Relaxed point defects in SiGe (P-3m1)

Each is one defect in a periodic cell, named by the atoms that it adds and removes. Nearby atoms may have rearranged, and its site needn't be the most stable one. Unless it was free, the lattice is the bulk crystal's, which may come from another functional.

One Ge vacancy (Ge23Si24, charge +2), loosely relaxed in r2SCAN:
47
Lattice="7.8162 0 -6.4627 -3.9081 6.769 -6.4627 3.9081 6.769 6.4627" pbc="T T T"
Ge 3.894 4.491 -9.257
Ge 2.136 7.94 -9.276
Ge 5.464 8.27 -9.271
Si 3.888 4.498 -6.834
Si 1.961 7.9 -6.832
Si 5.803 7.943 -6.823
Si 7.791 2.269 -6.226
Si 3.887 2.249 -6.075
Si 1.953 5.639 -6.097
Si 5.847 5.649 -6.118
Si 0.007 9.047 -6.102
Si 7.805 9.03 -6.101
Si 5.86 12.379 -6.107
Si -1.961 5.662 -6.048
Si 3.882 9.018 -5.991
Ge 4.005 2.245 -3.662
Ge 5.983 5.484 -3.684
Ge 1.98 5.657 -3.678
Ge 7.811 9.014 -3.673
Ge -0.073 9.051 -3.679
Ge 5.885 12.443 -3.687
Ge -2.065 5.841 -3.626
Ge 3.904 9.01 -3.604
Ge 1.967 1.125 -2.796
Ge 7.996 4.102 -2.839
Ge 3.925 4.502 -2.813
Ge -0.032 4.585 -2.826
Ge 5.905 7.81 -2.779
Ge 9.776 7.847 -2.805
Ge 1.879 7.897 -2.771
Ge 0.058 11.27 -2.772
Ge 3.917 11.302 -2.736
Si 1.963 1.132 -0.364
Si 7.818 4.449 -0.401
Si 3.908 4.521 -0.402
Si 0 4.553 -0.374
Si 1.931 7.902 -0.372
Si 5.856 7.885 -0.373
Si 9.722 7.874 -0.359
Si 0.012 11.289 -0.359
Si 3.896 11.294 -0.337
Si 5.871 5.624 0.332
Si 1.979 5.653 0.368
Si 3.896 9.023 0.362
Ge 5.895 5.634 2.745
Ge 2.016 5.579 2.782
Ge 3.899 9.054 2.771

One Ge vacancy (Ge23Si24, charge -2), loosely relaxed in r2SCAN:
47
Lattice="7.8162 0 -6.4627 -3.9081 6.769 -6.4627 3.9081 6.769 6.4627" pbc="T T T"
Ge 3.922 4.516 -9.284
Ge 5.394 8 -9.309
Ge 2.478 8.21 -9.277
Si 3.926 4.516 -6.86
Si 5.834 7.87 -6.868
Si 2.014 7.954 -6.845
Si 3.964 2.257 -6.095
Si 5.882 5.631 -6.069
Si -1.973 5.676 -6.098
Si 1.976 5.667 -6.105
Si -0.02 9.007 -6.106
Si 7.786 9.019 -6.099
Si 5.863 12.441 -6.093
Si 3.945 9.045 -5.984
Si 7.81 2.253 -5.882
Ge 4.121 2.245 -3.675
Ge -1.96 5.72 -3.671
Ge 1.945 5.65 -3.68
Ge -0.192 8.989 -3.672
Ge 7.81 9.025 -3.684
Ge 5.954 12.604 -3.66
Ge 5.919 5.594 -3.639
Ge 3.898 9.079 -3.589
Ge 2.06 1.131 -2.811
Ge 7.673 4.042 -2.839
Ge -0.034 4.509 -2.82
Ge 3.904 4.517 -2.817
Ge 9.739 7.785 -2.831
Ge 1.849 7.923 -2.784
Ge 5.864 7.866 -2.776
Ge -0.045 11.259 -2.81
Ge 3.958 11.383 -2.783
Si 1.885 1.174 -0.402
Si -0.024 4.432 -0.405
Si 3.895 4.51 -0.39
Si 7.819 4.501 -0.397
Si 1.933 7.881 -0.366
Si 5.893 7.892 -0.361
Si 9.839 7.924 -0.422
Si -0.012 11.288 -0.392
Si 3.903 11.314 -0.372
Si 1.915 5.598 0.366
Si 5.871 5.616 0.374
Si 3.916 9.026 0.364
Ge 1.813 5.479 2.786
Ge 5.853 5.641 2.783
Ge 3.941 8.982 2.782

One Ge vacancy (Ge23Si24, charge -4), loosely relaxed in r2SCAN:
47
Lattice="7.8162 0 -6.4627 -3.9081 6.769 -6.4627 3.9081 6.769 6.4627" pbc="T T T"
Ge 2.485 8.189 -9.388
Ge 3.911 4.544 -9.278
Ge 5.407 8.123 -9.343
Si 1.97 7.928 -6.899
Si 5.833 7.889 -6.887
Si 3.917 4.52 -6.845
Si 3.934 2.258 -6.069
Si 5.882 5.643 -6.07
Si -1.972 5.675 -6.077
Si 1.961 5.676 -6.089
Si -0.009 8.996 -6.077
Si 7.787 9.021 -6.092
Si 5.842 12.417 -6.073
Si 3.904 9.024 -6.027
Si 7.807 2.259 -5.858
Ge 1.959 5.634 -3.665
Ge 7.813 9.038 -3.668
Ge 4.061 2.207 -3.637
Ge 5.981 5.549 -3.633
Ge -1.981 5.78 -3.637
Ge -0.17 8.971 -3.634
Ge 3.898 9.01 -3.625
Ge 5.885 12.559 -3.63
Ge 7.801 3.971 -2.913
Ge 2.01 1.161 -2.813
Ge -0.037 4.529 -2.812
Ge 3.944 4.502 -2.819
Ge 9.747 7.848 -2.808
Ge 1.89 7.899 -2.796
Ge 5.878 7.851 -2.797
Ge -0.023 11.278 -2.825
Ge 3.959 11.314 -2.8
Si 1.889 1.182 -0.388
Si -0.011 4.443 -0.388
Si 3.908 4.502 -0.383
Si 7.83 4.49 -0.443
Si 1.935 7.881 -0.377
Si 5.882 7.893 -0.372
Si 9.823 7.926 -0.386
Si -0.009 11.295 -0.39
Si 3.9 11.311 -0.376
Si 1.931 5.609 0.383
Si 5.887 5.615 0.372
Si 3.902 9.025 0.36
Ge 1.807 5.536 2.825
Ge 5.863 5.644 2.795
Ge 3.891 9.017 2.78

One Ge vacancy (Ge23Si24, charge +1, atomic moments summing to 0.5 μB), loosely relaxed in r2SCAN:
47
Lattice="7.8162 0 -6.4627 -3.9081 6.769 -6.4627 3.9081 6.769 6.4627" pbc="T T T"
Ge 5.473 8.189 -9.358
Ge 3.901 4.502 -9.271
Ge 2.163 8.01 -9.247
Si 5.797 7.932 -6.875
Si 3.903 4.502 -6.849
Si 1.987 7.912 -6.819
Si 7.843 2.22 -6.128
Si 3.923 2.253 -6.074
Si -1.955 5.639 -6.063
Si 1.96 5.641 -6.093
Si 5.855 5.646 -6.117
Si 0.015 9.037 -6.108
Si 7.79 9.024 -6.117
Si 5.866 12.389 -6.088
Si 3.908 9.034 -5.992
Ge 4.016 2.266 -3.662
Ge 5.946 5.538 -3.683
Ge 1.951 5.66 -3.671
Ge 7.805 9.014 -3.681
Ge -0.083 9.059 -3.69
Ge 5.903 12.493 -3.669
Ge -2.028 5.789 -3.646
Ge 3.906 9.032 -3.602
Ge 1.99 1.12 -2.801
Ge 7.868 4.102 -2.808
Ge 3.906 4.527 -2.813
Ge -0.037 4.55 -2.802
Ge 5.889 7.833 -2.776
Ge 9.767 7.84 -2.808
Ge 1.873 7.911 -2.773
Ge 0.006 11.287 -2.793
Ge 3.919 11.327 -2.755
Si 1.978 1.116 -0.384
Si 0.003 4.508 -0.358
Si 3.911 4.521 -0.398
Si 7.821 4.478 -0.387
Si 1.932 7.894 -0.368
Si 5.877 7.887 -0.366
Si 9.767 7.878 -0.364
Si 0.008 11.287 -0.379
Si 3.906 11.289 -0.352
Si 1.962 5.635 0.376
Si 5.873 5.625 0.351
Si 3.909 9.017 0.364
Ge 1.927 5.56 2.79
Ge 5.883 5.635 2.761
Ge 3.918 9.026 2.779

One Ge vacancy (Ge23Si24, charge -1, atomic moments summing to 0.5 μB), loosely relaxed in r2SCAN:
47
Lattice="7.8162 0 -6.4627 -3.9081 6.769 -6.4627 3.9081 6.769 6.4627" pbc="T T T"
Ge 5.423 8.016 -9.406
Ge 3.911 4.518 -9.283
Ge 2.411 8.223 -9.286
Si 3.918 4.511 -6.857
Si 5.82 7.898 -6.917
Si 2.018 7.949 -6.849
Si 3.94 2.258 -6.076
Si -1.957 5.638 -6.075
Si 1.97 5.663 -6.108
Si 5.863 5.653 -6.087
Si 0.011 9.021 -6.104
Si 7.783 9.008 -6.104
Si 5.856 12.412 -6.082
Si 7.842 2.218 -6.016
Si 3.943 9.045 -6
Ge 4.079 2.266 -3.657
Ge 5.91 5.617 -3.652
Ge -1.953 5.702 -3.651
Ge 1.939 5.66 -3.675
Ge -0.147 8.993 -3.673
Ge 7.803 9.022 -3.673
Ge 5.942 12.607 -3.654
Ge 3.9 9.082 -3.602
Ge 2.044 1.119 -2.809
Ge 7.657 4.07 -2.822
Ge -0.02 4.49 -2.803
Ge 3.898 4.539 -2.819
Ge 9.748 7.791 -2.821
Ge 1.87 7.924 -2.779
Ge 5.858 7.875 -2.773
Ge -0.035 11.253 -2.796
Ge 3.952 11.377 -2.779
Si 1.956 1.128 -0.396
Si -0.012 4.476 -0.368
Si 3.9 4.519 -0.391
Si 7.805 4.502 -0.395
Si 1.937 7.886 -0.363
Si 5.884 7.889 -0.359
Si 9.795 7.894 -0.391
Si -0.007 11.278 -0.377
Si 3.911 11.3 -0.371
Si 1.936 5.616 0.392
Si 5.868 5.621 0.381
Si 3.917 9.022 0.37
Ge 1.825 5.476 2.813
Ge 5.852 5.633 2.789
Ge 3.941 8.976 2.788

One Ge vacancy (Ge23Si24, charge -3, atomic moments summing to 0.6 μB), loosely relaxed in r2SCAN:
47
Lattice="7.8162 0 -6.4627 -3.9081 6.769 -6.4627 3.9081 6.769 6.4627" pbc="T T T"
Ge 3.92 4.531 -9.278
Ge 5.385 8.08 -9.334
Ge 2.466 8.193 -9.335
Si 1.992 7.939 -6.873
Si 5.835 7.885 -6.882
Si 3.923 4.517 -6.849
Si 3.947 2.256 -6.081
Si 5.882 5.641 -6.072
Si -1.969 5.673 -6.085
Si 1.971 5.67 -6.096
Si -0.013 9.002 -6.09
Si 7.788 9.021 -6.093
Si 5.85 12.424 -6.086
Si 3.925 9.034 -6.004
Si 7.81 2.255 -5.862
Ge 4.083 2.229 -3.654
Ge 1.951 5.642 -3.672
Ge -1.97 5.76 -3.65
Ge -0.182 8.978 -3.651
Ge 7.812 9.033 -3.674
Ge 5.953 5.569 -3.636
Ge 3.899 9.044 -3.606
Ge 5.92 12.575 -3.649
Ge 7.742 3.992 -2.886
Ge 2.028 1.146 -2.813
Ge -0.037 4.518 -2.816
Ge 3.923 4.513 -2.815
Ge 9.744 7.816 -2.819
Ge 1.87 7.911 -2.79
Ge 5.872 7.858 -2.787
Ge -0.03 11.267 -2.815
Ge 3.96 11.35 -2.791
Si 1.89 1.174 -0.393
Si -0.016 4.441 -0.394
Si 3.902 4.507 -0.384
Si 7.823 4.492 -0.427
Si 1.933 7.883 -0.372
Si 5.887 7.892 -0.368
Si 9.831 7.922 -0.4
Si -0.008 11.291 -0.388
Si 3.905 11.313 -0.374
Si 1.925 5.606 0.376
Si 5.881 5.616 0.372
Si 3.91 9.025 0.357
Ge 1.815 5.506 2.807
Ge 5.86 5.642 2.788
Ge 3.912 9.001 2.774

One Si vacancy (Ge24Si23, charge +2), loosely relaxed in r2SCAN:
47
Lattice="7.8162 0 -6.4627 -3.9081 6.769 -6.4627 3.9081 6.769 6.4627" pbc="T T T"
Ge 3.903 4.505 -9.212
Ge 2.074 7.943 -9.21
Ge 5.56 8.246 -9.208
Si 3.892 4.51 -6.792
Si 1.975 7.9 -6.774
Si 5.803 7.945 -6.769
Ge 7.785 2.278 -6.167
Si 5.846 5.66 -6.061
Si 5.85 12.366 -6.053
Si 3.872 2.258 -6.03
Si 1.953 5.641 -6.041
Si -1.961 5.659 -5.998
Si 0.026 9.048 -6.045
Si 7.8 9.032 -6.041
Si 3.889 9.023 -5.936
Ge 3.985 2.264 -3.622
Ge 5.989 5.489 -3.636
Ge 1.972 5.663 -3.622
Ge -2.05 5.837 -3.578
Ge 7.815 9.018 -3.614
Ge -0.042 9.064 -3.63
Ge 5.886 12.449 -3.634
Ge 3.913 9.009 -3.549
Ge 7.981 4.05 -2.81
Ge 3.927 4.517 -2.77
Ge -0.032 4.576 -2.777
Ge 9.771 7.835 -2.754
Ge 1.972 1.126 -2.743
Ge 5.909 7.809 -2.73
Ge 1.891 7.902 -2.71
Ge 0.054 11.282 -2.729
Ge 3.912 11.305 -2.692
Si 7.818 4.436 -0.372
Si 3.907 4.518 -0.359
Si 2.004 1.12 -0.315
Si -0.001 4.596 -0.336
Si 1.934 7.912 -0.311
Si 5.852 7.879 -0.325
Si 9.679 7.85 -0.314
Si 0.009 11.288 -0.316
Si 3.897 11.298 -0.291
Si 5.873 5.615 0.378
Si 1.982 5.659 0.419
Si 3.9 9.028 0.415
Ge 1.992 5.562 2.83
Ge 5.892 5.64 2.795
Ge 3.904 9.044 2.826

One Si vacancy (Ge24Si23, charge -2), loosely relaxed in r2SCAN:
47
Lattice="7.8162 0 -6.4627 -3.9081 6.769 -6.4627 3.9081 6.769 6.4627" pbc="T T T"
Ge 5.4 8.009 -9.26
Ge 3.93 4.522 -9.237
Ge 2.426 8.185 -9.214
Si 3.931 4.516 -6.811
Si 2.015 7.947 -6.788
Si 5.836 7.878 -6.82
Si 1.979 5.661 -6.056
Si -0.011 9.007 -6.056
Si 7.79 9.023 -6.051
Si 3.958 2.253 -6.047
Si 5.884 5.643 -6.024
Si -1.963 5.672 -6.047
Si 5.857 12.437 -6.049
Si 3.947 9.046 -5.942
Ge 7.817 2.263 -5.733
Ge 4.103 2.251 -3.627
Ge 5.929 5.597 -3.593
Ge -1.951 5.729 -3.621
Ge 1.951 5.653 -3.633
Ge -0.187 8.986 -3.623
Ge 7.812 9.031 -3.636
Ge 5.949 12.592 -3.614
Ge 3.901 9.076 -3.548
Ge 2.054 1.125 -2.762
Ge 7.68 4.035 -2.797
Ge -0.027 4.511 -2.777
Ge 3.911 4.523 -2.77
Ge 9.737 7.785 -2.782
Ge -0.044 11.257 -2.761
Ge 1.855 7.926 -2.737
Ge 5.867 7.87 -2.727
Ge 3.958 11.376 -2.731
Si 1.912 1.16 -0.36
Si -0.02 4.466 -0.368
Si 7.817 4.498 -0.353
Si 9.818 7.913 -0.377
Si 3.898 4.51 -0.343
Si 1.936 7.886 -0.318
Si 5.888 7.892 -0.311
Si -0.008 11.292 -0.341
Si 3.907 11.306 -0.32
Si 1.922 5.608 0.413
Si 5.873 5.616 0.422
Si 3.915 9.022 0.417
Ge 1.818 5.482 2.832
Ge 5.855 5.636 2.83
Ge 3.94 8.981 2.834

One Si vacancy (Ge24Si23, charge -4), loosely relaxed in r2SCAN:
47
Lattice="7.8162 0 -6.4627 -3.9081 6.769 -6.4627 3.9081 6.769 6.4627" pbc="T T T"
Ge 3.923 4.532 -9.264
Ge 2.081 7.976 -9.301
Ge 5.766 7.952 -9.263
Si 1.957 7.905 -6.86
Si 3.935 4.496 -6.828
Si 5.854 7.884 -6.834
Si 6.066 1.252 -6.744
Si 3.953 2.198 -6.123
Si 1.968 5.64 -6.1
Si 5.938 5.608 -6.118
Si -1.95 5.73 -6.111
Si -0.057 8.964 -6.118
Si 3.9 9.018 -6.08
Si 7.809 9.041 -6.099
Si 5.831 12.477 -6.124
Ge 7.854 2.253 -4.176
Ge 3.912 2.22 -3.678
Ge 1.936 5.62 -3.669
Ge 5.904 5.607 -3.68
Ge -1.931 5.67 -3.675
Ge -0.037 9.004 -3.678
Ge 3.907 9.024 -3.664
Ge 7.841 9.026 -3.671
Ge 5.858 12.451 -3.683
Ge 7.836 4.37 -2.812
Ge 3.926 4.499 -2.801
Ge 1.945 7.894 -2.791
Ge 5.883 7.881 -2.796
Ge -0.007 11.285 -2.8
Ge 3.917 11.3 -2.793
Ge 1.967 1.146 -2.688
Ge -0.009 4.512 -2.713
Ge 9.782 7.886 -2.719
Si 3.884 4.495 -0.362
Si 7.82 4.51 -0.381
Si 1.953 7.895 -0.367
Si 5.858 7.906 -0.371
Si -0.004 11.325 -0.365
Si 3.891 11.29 -0.368
Si 0.003 4.245 -0.265
Si 1.692 1.287 -0.235
Si 1.88 5.61 0.35
Si 5.854 5.63 0.366
Si 3.894 9.026 0.385
Ge 1.911 5.644 2.786
Ge 5.851 5.677 2.799
Ge 3.912 9.021 2.805

One Si vacancy (Ge24Si23, charge -1, atomic moments summing to 0.5 μB), loosely relaxed in r2SCAN:
47
Lattice="7.8162 0 -6.4627 -3.9081 6.769 -6.4627 3.9081 6.769 6.4627" pbc="T T T"
Ge 5.45 8.037 -9.352
Ge 3.911 4.523 -9.239
Ge 2.36 8.218 -9.233
Si 5.82 7.906 -6.859
Si 3.924 4.511 -6.81
Si 2.017 7.945 -6.795
Si 1.974 5.66 -6.059
Si 0.014 9.017 -6.058
Si 7.788 9.016 -6.059
Si 3.94 2.253 -6.038
Si -1.946 5.639 -6.035
Si 5.868 5.657 -6.041
Si 3.941 9.043 -5.951
Si 5.855 12.413 -6.039
Ge 7.853 2.206 -5.819
Ge 4.054 2.271 -3.619
Ge 5.921 5.605 -3.603
Ge -1.958 5.714 -3.61
Ge 1.939 5.66 -3.627
Ge -0.128 9 -3.626
Ge 7.804 9.024 -3.628
Ge 3.907 9.079 -3.554
Ge 5.94 12.607 -3.612
Ge 2.034 1.118 -2.762
Ge 7.673 4.048 -2.766
Ge 3.901 4.542 -2.773
Ge 9.747 7.792 -2.773
Ge -0.035 11.259 -2.751
Ge -0.025 4.498 -2.75
Ge 1.881 7.924 -2.728
Ge 5.864 7.87 -2.723
Ge 3.953 11.377 -2.732
Si 1.968 1.122 -0.356
Si -0.012 4.485 -0.319
Si 3.898 4.516 -0.345
Si 7.806 4.5 -0.344
Si 1.942 7.89 -0.311
Si 5.882 7.886 -0.31
Si 9.789 7.888 -0.348
Si -0.003 11.285 -0.331
Si 3.916 11.295 -0.323
Si 1.935 5.619 0.433
Si 5.867 5.619 0.424
Si 3.92 9.022 0.418
Ge 5.854 5.634 2.831
Ge 3.936 8.983 2.835
Ge 1.826 5.478 2.854

One Si vacancy (Ge24Si23, charge -3, atomic moments summing to 0.6 μB), loosely relaxed in r2SCAN:
47
Lattice="7.8162 0 -6.4627 -3.9081 6.769 -6.4627 3.9081 6.769 6.4627" pbc="T T T"
Ge 5.39 8.08 -9.282
Ge 2.434 8.174 -9.26
Ge 3.924 4.533 -9.232
Si 3.927 4.518 -6.802
Si 1.996 7.935 -6.81
Si 5.835 7.893 -6.831
Si 3.94 2.253 -6.039
Si -1.962 5.669 -6.041
Si 1.974 5.666 -6.045
Si 5.882 5.654 -6.027
Si -0.004 9.003 -6.042
Si 3.927 9.036 -5.955
Si 7.79 9.024 -6.045
Si 5.842 12.419 -6.039
Ge 7.82 2.266 -5.725
Ge 4.079 2.232 -3.613
Ge 1.957 5.641 -3.622
Ge 5.958 5.569 -3.591
Ge -1.966 5.762 -3.607
Ge -0.18 8.978 -3.603
Ge 3.902 9.042 -3.558
Ge 7.817 9.035 -3.626
Ge 5.916 12.568 -3.599
Ge 2.033 1.146 -2.769
Ge 7.745 3.987 -2.835
Ge -0.033 4.521 -2.774
Ge 3.929 4.513 -2.768
Ge 9.747 7.815 -2.771
Ge -0.031 11.268 -2.767
Ge 1.872 7.913 -2.743
Ge 5.877 7.858 -2.739
Ge 3.96 11.344 -2.738
Si 1.922 1.16 -0.357
Si -0.014 4.48 -0.36
Si 7.818 4.49 -0.377
Si 9.807 7.909 -0.356
Si 3.903 4.509 -0.336
Si 1.939 7.891 -0.324
Si 5.881 7.892 -0.319
Si -0.009 11.295 -0.338
Si 3.909 11.307 -0.321
Si 1.929 5.619 0.42
Si 5.88 5.617 0.423
Si 3.911 9.025 0.408
Ge 5.861 5.64 2.841
Ge 3.915 9 2.825
Ge 1.814 5.507 2.852

One interstitial Ge atom (Ge25Si24, charge +2), loosely relaxed in r2SCAN:
49
Lattice="7.8162 0 -6.4627 -3.9081 6.769 -6.4627 3.9081 6.769 6.4627" pbc="T T T"
Ge 3.89 6.755 -11.288
Ge 5.905 7.919 -9.262
Ge 3.919 4.468 -9.248
Ge 1.933 7.919 -9.247
Si 3.918 4.514 -6.833
Si 1.956 7.886 -6.836
Si 5.862 7.905 -6.848
Si 3.892 2.258 -6.079
Si 7.812 2.314 -6.114
Si -1.9 5.597 -6.105
Si 1.965 5.634 -6.098
Si 5.861 5.656 -6.098
Si 0.02 9.044 -6.09
Si 3.904 9.004 -6.095
Si 7.827 9.003 -6.094
Si 5.811 12.375 -6.129
Ge 3.894 2.276 -3.676
Ge 1.972 5.645 -3.687
Ge 5.845 5.671 -3.689
Ge 0.037 9.03 -3.681
Ge 3.908 8.991 -3.689
Ge 7.82 8.996 -3.689
Ge 7.812 2.358 -3.64
Ge -1.874 5.585 -3.631
Ge 5.773 12.356 -3.611
Ge 1.972 1.122 -2.792
Ge 0.1 4.464 -2.775
Ge 3.924 4.522 -2.796
Ge 7.809 4.617 -2.781
Ge 1.97 7.883 -2.791
Ge 5.873 7.912 -2.793
Ge 9.788 7.899 -2.806
Ge 3.815 11.218 -2.773
Ge -0.001 11.285 -2.8
Si 1.981 1.14 -0.379
Si 3.906 4.525 -0.389
Si 7.756 4.482 -0.385
Si 0.007 4.577 -0.381
Si 1.969 7.896 -0.384
Si 5.872 7.891 -0.386
Si 9.746 7.914 -0.392
Si 3.957 11.236 -0.376
Si 0.003 11.25 -0.393
Si 1.966 5.647 0.379
Si 5.844 5.644 0.381
Si 3.925 8.999 0.381
Ge 1.964 5.644 2.788
Ge 5.837 5.651 2.786
Ge 3.925 9.005 2.79

One interstitial Ge atom (Ge25Si24, charge -2), loosely relaxed in r2SCAN:
49
Lattice="7.8162 0 -6.4627 -3.9081 6.769 -6.4627 3.9081 6.769 6.4627" pbc="T T T"
Ge 3.49 7.569 -10.902
Ge 3.821 4.524 -9.241
Ge 1.829 7.833 -9.211
Ge 5.994 7.939 -9.242
Si 3.89 4.528 -6.821
Si 1.945 7.883 -6.807
Si 5.87 7.956 -6.817
Si 3.937 2.287 -6.05
Si 1.918 5.631 -6.077
Si -2.031 5.701 -6.078
Si 5.853 5.684 -6.097
Si 3.892 9.009 -6.071
Si 7.808 9.063 -6.073
Si 0.037 9.04 -6.032
Si 5.797 12.389 -6.022
Ge 8.889 2.943 -4.137
Ge 3.878 2.278 -3.658
Ge 1.916 5.628 -3.664
Ge -2.072 5.703 -3.687
Ge 5.822 5.662 -3.669
Ge 7.848 9.041 -3.663
Ge 3.924 8.945 -3.649
Ge 0.175 9.031 -3.638
Ge 5.645 12.291 -3.583
Ge 1.955 1.142 -2.811
Ge 3.885 4.519 -2.767
Ge 7.762 4.545 -2.763
Ge -0.067 4.574 -2.839
Ge 5.922 7.906 -2.77
Ge -0.054 11.319 -2.773
Ge 2.033 7.843 -2.729
Ge 9.766 7.963 -2.66
Ge 3.761 11.157 -2.715
Si 2.013 1.181 -0.426
Si 7.793 4.477 -0.365
Si 0.026 4.652 -0.437
Si -0.059 11.328 -0.357
Si 3.907 4.531 -0.341
Si 1.96 7.921 -0.325
Si 5.89 7.925 -0.343
Si 3.849 11.283 -0.317
Si 9.838 7.907 -0.189
Si 0.098 2.388 0.161
Si 5.865 5.643 0.386
Si 1.969 5.688 0.447
Si 3.911 9.039 0.44
Ge 5.815 5.644 2.806
Ge 1.909 5.759 2.853
Ge 3.882 9.053 2.854

One interstitial Si atom (Ge24Si25, charge +2), relaxed in r2SCAN:
49
Lattice="7.8162 0 -6.4627 -3.9081 6.769 -6.4627 3.9081 6.769 6.4627" pbc="T T T"
Ge 3.866 4.506 -9.241
Ge 1.856 7.838 -9.223
Ge 5.791 7.838 -9.245
Si 3.866 4.485 -6.832
Si 1.945 7.838 -6.82
Si 5.818 7.886 -6.822
Si 3.844 2.238 -6.061
Si 7.735 2.21 -6.067
Si -1.992 5.599 -6.088
Si 1.921 5.597 -6.068
Si 5.801 5.623 -6.083
Si -0.006 8.971 -6.091
Si 3.865 8.995 -6.078
Si 7.772 9.011 -6.085
Si 5.813 12.371 -6.083
Ge 3.843 2.239 -3.655
Ge -2.005 5.588 -3.683
Ge 1.924 5.592 -3.657
Ge 5.795 5.634 -3.679
Ge 3.883 9.011 -3.668
Ge 7.756 9.033 -3.673
Ge 5.814 12.367 -3.674
Si 7.681 2.182 -3.614
Ge 0.059 8.913 -3.62
Ge 1.908 1.108 -2.772
Ge -0.036 4.496 -2.781
Ge 3.883 4.482 -2.775
Ge 7.728 4.479 -2.777
Ge 5.838 7.878 -2.781
Ge -0.004 11.273 -2.784
Ge 3.877 11.252 -2.774
Ge 2.028 7.808 -2.736
Ge 9.722 8.003 -2.74
Si 1.908 1.083 -0.365
Si -0.068 4.499 -0.368
Si 3.889 4.5 -0.363
Si 7.774 4.475 -0.359
Si 5.818 7.884 -0.373
Si -0.05 11.259 -0.368
Si 3.876 11.258 -0.367
Si 1.921 7.918 -0.344
Si 9.678 7.859 -0.345
Si 1.904 5.649 0.369
Si 5.836 5.634 0.379
Si 3.878 9.008 0.394
Ge 1.898 3.354 1.86
Ge 5.849 5.626 2.79
Ge 1.885 5.748 2.843
Ge 3.881 9.009 2.801

One interstitial Si atom (Ge24Si25, charge -2), loosely relaxed in r2SCAN:
49
Lattice="7.8162 0 -6.4627 -3.9081 6.769 -6.4627 3.9081 6.769 6.4627" pbc="T T T"
Ge 2.011 7.915 -9.259
Ge 3.946 4.525 -9.217
Ge 5.904 7.911 -9.234
Si 6.028 2.546 -7.177
Si 3.935 4.533 -6.817
Si 1.936 7.916 -6.849
Si 5.852 7.895 -6.824
Si 5.92 5.611 -6.081
Si -1.927 5.667 -6.084
Si 1.97 5.707 -6.108
Si 3.891 8.965 -6.082
Si 0.011 9.073 -6.093
Si 7.793 9.067 -6.11
Si 3.884 2.269 -6.046
Si 8.009 2.4 -6.041
Si 5.877 12.263 -6.025
Ge 3.978 2.261 -3.667
Ge 5.898 5.64 -3.662
Ge -1.926 5.652 -3.653
Ge 1.968 5.674 -3.697
Ge 3.926 9.038 -3.67
Ge 0.022 9.052 -3.667
Ge 7.791 9.069 -3.706
Ge 7.879 2.293 -3.643
Ge 5.902 12.42 -3.637
Ge 1.995 1.166 -2.809
Ge 0.045 4.527 -2.773
Ge 3.928 4.533 -2.801
Ge 1.985 7.925 -2.78
Ge 5.879 7.901 -2.784
Ge 9.745 7.975 -2.784
Ge 0.037 11.321 -2.803
Ge 3.941 11.306 -2.787
Ge 7.865 4.545 -2.745
Si 8.638 7.109 -0.676
Si 2.008 1.155 -0.387
Si 3.937 4.57 -0.376
Si 5.834 7.936 -0.39
Si 1.971 7.995 -0.358
Si 0.035 11.289 -0.391
Si 3.942 11.338 -0.371
Si 7.834 4.431 -0.35
Si 0.148 4.627 -0.35
Si 5.918 5.668 0.361
Si 2.056 5.767 0.391
Si 3.902 9.094 0.353
Ge 1.991 5.689 2.806
Ge 5.902 5.673 2.777
Ge 3.937 9.052 2.759

One interstitial Si atom (Ge24Si25, charge -4), loosely relaxed in r2SCAN:
49
Lattice="7.8162 0 -6.4627 -3.9081 6.769 -6.4627 3.9081 6.769 6.4627" pbc="T T T"
Si 3.817 6.67 -12.057
Ge 3.926 4.526 -9.278
Ge 1.956 7.881 -9.259
Ge 5.868 7.883 -9.27
Si 4.022 4.485 -6.852
Si 1.915 7.85 -6.821
Si 5.854 7.944 -6.836
Si 7.832 2.47 -6.193
Si -1.714 5.476 -6.154
Si 3.957 2.218 -6.072
Si 2.127 5.607 -6.075
Si 5.899 5.7 -6.088
Si -0.093 8.973 -6.082
Si 3.836 8.974 -6.111
Si 7.83 9.093 -6.064
Si 5.522 12.271 -6.128
Ge 7.819 2.234 -3.774
Ge 5.843 12.403 -3.75
Ge -1.913 5.631 -3.745
Ge 5.857 5.64 -3.674
Ge 2.01 5.672 -3.659
Ge -0.008 9.056 -3.655
Ge 3.932 9.054 -3.686
Ge 3.885 2.237 -3.639
Ge 7.84 9.014 -3.635
Ge 7.792 4.485 -2.835
Ge 1.983 7.949 -2.772
Ge 5.871 7.891 -2.76
Ge 1.933 1.083 -2.747
Ge 3.912 4.499 -2.749
Ge 0.051 4.589 -2.739
Ge 9.794 7.899 -2.715
Ge -0.031 11.317 -2.729
Ge 3.961 11.277 -2.716
Si 7.577 4.391 -0.444
Si 1.822 1.015 -0.342
Si 3.82 4.494 -0.323
Si 0.067 4.743 -0.328
Si 5.896 7.846 -0.315
Si 9.81 7.794 -0.302
Si 2.001 8.032 -0.344
Si 4.171 11.198 -0.315
Si -0.045 11.389 -0.313
Si 5.764 5.571 0.401
Si 1.98 5.795 0.414
Si 4 9.031 0.464
Ge 5.864 5.587 2.834
Ge 1.936 5.678 2.826
Ge 3.927 9.071 2.884
